Relaxed point defects in NbSc5N6 (C2/m)

Each is one defect in a periodic cell, named by the atoms that it adds and removes. Nearby atoms may have rearranged, and its site needn't be the most stable one. Unless it was free, the lattice is the bulk crystal's, which may come from another functional.

One N vacancy (N35Nb6Sc30), relaxed in r2SCAN:
71
Lattice="0 9.4593 0 -5.4248 -4.7296 -6.1643 -8.3308 4.7296 6.1764" pbc="T T T"
Nb -5.424 -1.528 -6.163
Nb -5.424 1.528 -6.163
N -5.783 -3.168 -4.665
N -5.783 3.168 -4.665
N -5.79 0 -4.637
Sc -3.607 0 -4.093
Sc -3.629 3.149 -4.1
Sc -3.629 6.31 -4.1
N -8.322 -1.575 -3.593
N -8.322 1.575 -3.593
N -8.34 4.73 -3.608
Sc -6.149 -1.57 -3.096
Sc -6.149 1.57 -3.096
Sc -6.155 4.73 -3.059
N -3.983 -1.576 -2.563
N -3.983 1.576 -2.563
N -3.981 4.73 -2.572
Sc -1.818 -1.57 -2.058
Sc -1.818 1.57 -2.058
Sc -8.689 3.15 -2.056
Sc -8.689 6.309 -2.056
Sc -8.68 0 -2.046
N -6.527 0 -1.468
N -6.513 3.144 -1.528
N -6.513 6.315 -1.528
Sc -4.345 0 -1.02
Sc -11.206 1.574 -1.019
Sc -4.326 3.155 -1.03
Sc -11.2 4.73 -1.028
Sc -4.326 6.304 -1.03
Sc -11.206 7.885 -1.019
N -2.133 0 -0.503
N -8.995 1.583 -0.49
N -2.119 3.159 -0.5
N -9.002 4.73 -0.493
N -2.119 6.301 -0.5
N -8.995 7.876 -0.49
Nb -6.866 1.682 -0.046
Nb -6.884 4.73 0.013
Nb -6.866 7.777 -0.046
N -4.766 1.582 0.507
N -11.634 3.157 0.515
N -4.755 4.73 0.509
N -11.634 6.302 0.515
N -4.766 7.877 0.507
N -11.606 9.459 0.516
Sc -2.531 1.58 1.031
Sc -9.425 3.147 1.047
Sc -2.558 4.73 1.039
Sc -9.425 6.312 1.047
Sc -2.531 7.879 1.031
Sc -9.48 9.459 1.036
N -7.239 3.119 1.525
N -7.239 6.34 1.525
Sc -5.066 3.148 2.076
Sc -5.066 6.311 2.076
Sc -5.016 9.459 2.086
N -9.773 4.73 2.58
N -9.764 7.889 2.577
N -9.764 11.03 2.577
Sc -7.597 4.73 3.067
Sc -7.624 7.817 3.182
Sc -7.624 11.101 3.182
N -5.433 4.73 3.61
N -5.444 7.892 3.598
N -5.444 11.027 3.598
Sc -10.147 9.459 4.102
N -7.964 9.459 4.641
N -7.974 6.295 4.674
N -7.974 12.624 4.674
Nb -8.325 4.73 6.168
